Relaxed surfaces of CuAgPd2 (R-3m)

Miller indices refer to the conventional cell with roughly a = 2.7 Å, c = 26.7 Å. A slab's termination, or an adsorbate's site, needn't be the most stable one. Unless it was free, the lattice is the bulk crystal's, which may come from another functional.

A (0001) slab (2 Ag, 2 Cu and 4 Pd atoms), relaxed in r2SCAN+rVV10 with the first 3 atoms held:
8
Lattice="2.7601 0 0 -1.38 2.3903 0 0 0 29.5877" pbc="T T F"
Ag 0 0 13.626
Pd 0 1.594 15.962
Cu 1.38 0.797 18.007
Pd 0 0 7.195
Cu 0 1.594 9.235
Pd 1.38 0.797 11.29
Pd 0 0 20.064
Ag 0 1.594 22.407

A (10-14) slab (7 Ag, 7 Cu and 14 Pd atoms), relaxed in r2SCAN+rVV10:
28
Lattice="2.7601 0 0 0 9.3233 0 0 0 27.9771" pbc="T T F"
Ag 1.38 3.95 7.031
Pd 0 1.508 7.329
Pd 0 6.461 7.26
Cu 1.38 8.678 7.495
Ag 0 4.684 9.389
Pd 1.38 2.26 9.543
Pd 1.38 7.165 9.526
Cu 0 0.071 9.581
Ag 1.38 5.473 11.712
Pd 0 7.966 11.744
Cu 1.38 0.844 11.764
Pd 0 3.032 11.771
Cu 0 1.634 13.989
Pd 1.38 3.822 14.008
Ag 0 6.296 13.989
Pd 1.38 8.77 13.969
Pd 0 0.236 16.206
Cu 1.38 2.424 16.214
Pd 0 4.626 16.233
Ag 1.38 7.119 16.265
Pd 1.38 1.009 18.435
Cu 0 3.198 18.396
Pd 1.38 5.426 18.451
Ag 0 7.908 18.589
Cu 1.38 3.914 20.483
Pd 0 1.761 20.648
Pd 0 6.131 20.717
Ag 1.38 8.642 20.946

A (10-17) slab (14 Ag, 14 Cu and 28 Pd atoms), relaxed in r2SCAN+rVV10:
56
Lattice="2.7601 0 0 0 20.7725 0 0 0 28.515" pbc="T T F"
Ag 0 10.943 7.089
Pd 1.38 8.683 7.845
Pd 0 19.2 7.897
Cu 0 6.641 8.41
Cu 1.38 17.145 8.457
Pd 1.38 4.463 8.668
Pd 0 14.95 8.685
Ag 0 1.976 8.926
Ag 1.38 12.49 8.979
Pd 0 10.083 9.774
Pd 1.38 20.476 9.81
Cu 1.38 7.911 10.315
Cu 0 18.322 10.345
Pd 0 5.698 10.727
Pd 1.38 16.107 10.759
Ag 1.38 3.222 11.106
Ag 0 13.653 11.152
Pd 0 0.894 11.788
Pd 1.38 11.295 11.78
Cu 0 9.148 12.254
Cu 1.38 19.529 12.287
Pd 1.38 6.983 12.716
Pd 0 17.368 12.745
Ag 0 4.53 13.207
Ag 1.38 14.928 13.254
Pd 1.38 2.144 13.777
Pd 0 12.527 13.796
Cu 0 0 14.257
Cu 1.38 10.386 14.257
Pd 0 8.246 14.719
Pd 1.38 18.628 14.738
Ag 1.38 5.844 15.261
Ag 0 16.243 15.308
Pd 0 3.404 15.77
Pd 1.38 13.789 15.799
Cu 1.38 1.244 16.228
Cu 0 11.624 16.261
Pd 1.38 9.477 16.735
Pd 0 19.878 16.727
Ag 0 7.119 17.363
Ag 1.38 17.55 17.409
Pd 1.38 4.665 17.756
Pd 0 15.075 17.788
Cu 0 2.45 18.17
Cu 1.38 12.862 18.2
Pd 1.38 0.296 18.705
Pd 0 10.69 18.741
Ag 1.38 8.282 19.536
Ag 0 18.797 19.588
Pd 0 5.822 19.83
Pd 1.38 16.31 19.847
Cu 1.38 3.627 20.058
Cu 0 14.132 20.105
Pd 0 1.573 20.618
Pd 1.38 12.089 20.67
Ag 0 9.829 21.426

A (10-11) slab (14 Ag, 14 Cu and 28 Pd atoms), relaxed in r2SCAN+rVV10:
56
Lattice="2.7601 0 0 0 17.5956 0 0 0 31.0634" pbc="T T F"
Ag 0 13.287 7.149
Pd 0 6.997 7.901
Pd 1.38 15.634 7.922
Cu 0 0.093 8.689
Cu 1.38 8.993 8.684
Pd 1.38 2.191 9.035
Pd 0 11.082 8.965
Ag 0 4.596 9.261
Ag 1.38 13.403 9.571
Pd 1.38 6.933 10.222
Pd 0 15.736 10.303
Cu 0 9.078 10.839
Cu 1.38 0.26 10.894
Pd 0 2.372 11.365
Pd 1.38 11.178 11.364
Ag 1.38 4.728 11.806
Ag 0 13.536 12.002
Pd 0 7.131 12.557
Pd 1.38 15.926 12.646
Cu 0 0.45 13.197
Cu 1.38 9.251 13.152
Pd 1.38 2.564 13.715
Pd 0 11.349 13.76
Ag 0 4.946 14.247
Ag 1.38 13.736 14.408
Pd 1.38 7.346 14.92
Pd 0 16.13 14.994
Cu 1.38 0.649 15.532
Cu 0 9.447 15.532
Pd 0 2.764 16.07
Pd 1.38 11.548 16.143
Ag 1.38 5.159 16.655
Ag 0 13.949 16.817
Pd 0 7.545 17.303
Pd 1.38 16.331 17.348
Cu 0 0.849 17.867
Cu 1.38 9.644 17.912
Pd 1.38 2.969 18.417
Pd 0 11.763 18.507
Ag 0 5.359 19.062
Ag 1.38 14.166 19.257
Pd 1.38 7.717 19.699
Pd 0 16.522 19.698
Cu 1.38 1.039 20.169
Cu 0 9.817 20.225
Pd 0 3.158 20.76
Pd 1.38 11.961 20.841
Ag 1.38 5.492 21.493
Ag 0 14.299 21.802
Pd 1.38 16.703 22.028
Pd 0 7.812 22.099
Cu 0 1.206 22.375
Cu 1.38 9.901 22.379
Pd 1.38 3.26 23.141
Pd 0 11.897 23.162
Ag 0 5.608 23.914
